Relaxed structures: Ru4Zn23In

A second In atom was put on Zn sites at different distances from the first, in In-doped RuZn6. All runs used one cell of 28 atoms, in which the atoms and the lattice relaxed.

Ru4Zn23In (Cmmm), relaxed in r2SCAN:
{"group": "Cmmm", "cell": {"a": 10.565, "b": 10.642, "c": 7.556}, "sites": [["In", "2b", 0, 0.5, 0], ["Ru", "4h", 0.2485, 0, 0.5], ["Ru", "4i", 0, 0.2461, 0], ["Zn", "2a", 0, 0, 0], ["Zn", "2c", 0, 0.5, 0.5], ["Zn", "2d", 0, 0, 0.5], ["Zn", "4e", 0.25, 0.25, 0], ["Zn", "4f", 0.25, 0.25, 0.5], ["Zn", "16r", 0.1252, 0.1237, 0.2499], ["Zn", "16r", 0.1261, 0.3699, 0.2602]]}

Ru4Zn23In (Cmmm), relaxed in PBEsol:
{"group": "Cmmm", "cell": {"a": 10.517, "b": 10.597, "c": 7.52}, "sites": [["In", "2b", 0, 0.5, 0], ["Ru", "4h", 0.2488, 0, 0.5], ["Ru", "4i", 0, 0.2463, 0], ["Zn", "2a", 0, 0, 0], ["Zn", "2c", 0, 0.5, 0.5], ["Zn", "2d", 0, 0, 0.5], ["Zn", "4e", 0.25, 0.25, 0], ["Zn", "4f", 0.25, 0.25, 0.5], ["Zn", "16r", 0.1253, 0.1236, 0.2497], ["Zn", "16r", 0.126, 0.3698, 0.2601]]}

Ru2Zn11In (P1), close pair, relaxed in r2SCAN:
28
Lattice="0.0061 -7.6009 -0.0229 -7.601 0.0062 -0.0233 -0.0231 -0.0233 -7.4954" pbc="T T T"
Zn -3.861 -5.799 -5.693
Zn -3.869 -1.834 -5.684
Zn -5.638 -0.066 -5.684
Zn -2.002 -0.064 -5.67
In -7.572 -5.816 -5.585
Zn -5.648 -3.775 -5.636
In -2.019 -3.775 -5.561
Zn -7.579 -1.845 -5.636
Zn -5.701 -1.898 -3.763
Zn -1.971 -5.775 -3.681
Zn -5.597 -5.666 -3.722
Ru -7.568 -3.765 -3.743
Zn -1.868 -1.8 -3.698
Ru -3.832 -0.028 -3.734
Zn -7.599 -5.697 -1.919
Zn -3.802 -5.705 -1.895
Zn -5.708 -3.793 -1.892
Zn -1.899 -3.802 -1.896
Zn -7.596 -1.904 -1.892
Zn -3.809 -1.905 -1.905
Zn -5.709 -0.005 -1.905
Zn -1.908 -0.004 -1.872
Zn -1.959 -5.762 -0.088
Zn -5.65 -5.713 -0.091
Ru -3.824 -3.783 -0.071
Zn -1.916 -1.852 -0.068
Ru -7.587 -0.021 -0.071
Zn -5.712 -1.908 -0.044

Ru2Zn11In (P1), close pair, relaxed in PBEsol:
28
Lattice="0.0064 -7.5628 -0.0247 -7.5627 0.0065 -0.025 -0.0247 -0.025 -7.4649" pbc="T T T"
Zn -3.843 -5.772 -5.676
Zn -3.852 -1.828 -5.663
Zn -5.612 -0.068 -5.664
Zn -1.994 -0.065 -5.651
In -7.534 -5.789 -5.562
Zn -5.623 -3.757 -5.615
Zn -7.541 -1.838 -5.615
In -2.011 -3.756 -5.537
Zn -1.96 -5.744 -3.665
Zn -5.564 -5.631 -3.71
Ru -7.535 -3.751 -3.734
Zn -5.674 -1.889 -3.749
Zn -1.853 -1.787 -3.685
Ru -3.811 -0.026 -3.724
Zn -7.559 -5.668 -1.913
Zn -3.784 -5.679 -1.887
Zn -5.681 -3.773 -1.885
Zn -1.89 -3.781 -1.888
Zn -7.557 -1.896 -1.885
Zn -3.791 -1.899 -1.901
Zn -5.683 -0.006 -1.901
Zn -1.9 -0.005 -1.863
Zn -5.625 -5.685 -0.094
Zn -1.946 -5.731 -0.089
Ru -3.802 -3.768 -0.068
Zn -1.907 -1.846 -0.069
Ru -7.553 -0.018 -0.069
Zn -5.685 -1.9 -0.047

Ru2Zn11In (Pmma), middle pair, relaxed in r2SCAN:
{"group": "Pmma", "cell": {"a": 7.486, "b": 7.661, "c": 7.546}, "sites": [["In", "2c", 0, 0, 0.5], ["Ru", "2e", 0.25, 0, 0.2395], ["Ru", "2f", 0.25, 0.5, 0.7551], ["Zn", "2a", 0, 0, 0], ["Zn", "2b", 0, 0.5, 0], ["Zn", "2d", 0, 0.5, 0.5], ["Zn", "4k", 0.25, 0.2495, 0.9966], ["Zn", "4k", 0.25, 0.2691, 0.4952], ["Zn", "8l", 0.0033, 0.2599, 0.2443]]}

Ru2Zn11In (Pmma), middle pair, relaxed in PBEsol:
{"group": "Pmma", "cell": {"a": 7.464, "b": 7.618, "c": 7.504}, "sites": [["In", "2c", 0, 0, 0.5], ["Ru", "2e", 0.25, 0, 0.2406], ["Ru", "2f", 0.25, 0.5, 0.7542], ["Zn", "2a", 0, 0, 0], ["Zn", "2b", 0, 0.5, 0], ["Zn", "2d", 0, 0.5, 0.5], ["Zn", "4k", 0.25, 0.2491, 0.9962], ["Zn", "4k", 0.25, 0.269, 0.4944], ["Zn", "8l", 0.0033, 0.2598, 0.244]]}

Ru2Zn11In (C2), far pair, relaxed in r2SCAN:
{"group": "C2", "cell": {"a": 10.736, "b": 10.746, "c": 7.505, "beta": 90.55}, "sites": [["In", "4c", 0.1228, 0.6233, 0.2452], ["Ru", "2b", 0, 0.0032, 0.5], ["Ru", "2b", 0, 0.4944, 0.5], ["Ru", "4c", 0.2459, 0.2505, 0.002], ["Zn", "2a", 0, 0.2522, 0], ["Zn", "2a", 0, 0.7687, 0], ["Zn", "2b", 0, 0.2483, 0.5], ["Zn", "2b", 0, 0.7579, 0.5], ["Zn", "4c", 0.1182, 0.1231, 0.7541], ["Zn", "4c", 0.1223, 0.8817, 0.2486], ["Zn", "4c", 0.1243, 0.1247, 0.2511], ["Zn", "4c", 0.125, 0.3747, 0.7509], ["Zn", "4c", 0.1261, 0.8757, 0.7483], ["Zn", "4c", 0.1273, 0.3664, 0.255], ["Zn", "4c", 0.134, 0.628, 0.7441], ["Zn", "4c", 0.2436, 0.9967, 0.0064], ["Zn", "4c", 0.2466, 0.9929, 0.4953]]}

Ru2Zn11In (C2), far pair, relaxed in PBEsol:
{"group": "C2", "cell": {"a": 10.679, "b": 10.688, "c": 7.479, "beta": 90.6}, "sites": [["In", "4c", 0.122, 0.6224, 0.7432], ["Ru", "2a", 0, 0.0025, 0], ["Ru", "2a", 0, 0.4953, 0], ["Ru", "4c", 0.2465, 0.2507, 0.5019], ["Zn", "2a", 0, 0.2483, 0], ["Zn", "2a", 0, 0.7569, 0], ["Zn", "2b", 0, 0.2527, 0.5], ["Zn", "2b", 0, 0.7701, 0.5], ["Zn", "4c", 0.1185, 0.1234, 0.2541], ["Zn", "4c", 0.1228, 0.8812, 0.7494], ["Zn", "4c", 0.1239, 0.1246, 0.751], ["Zn", "4c", 0.1248, 0.3748, 0.251], ["Zn", "4c", 0.1262, 0.8758, 0.2478], ["Zn", "4c", 0.1274, 0.366, 0.7557], ["Zn", "4c", 0.1345, 0.628, 0.2437], ["Zn", "4c", 0.2431, 0.9968, 0.5066], ["Zn", "4c", 0.2468, 0.9932, 0.9958]]}
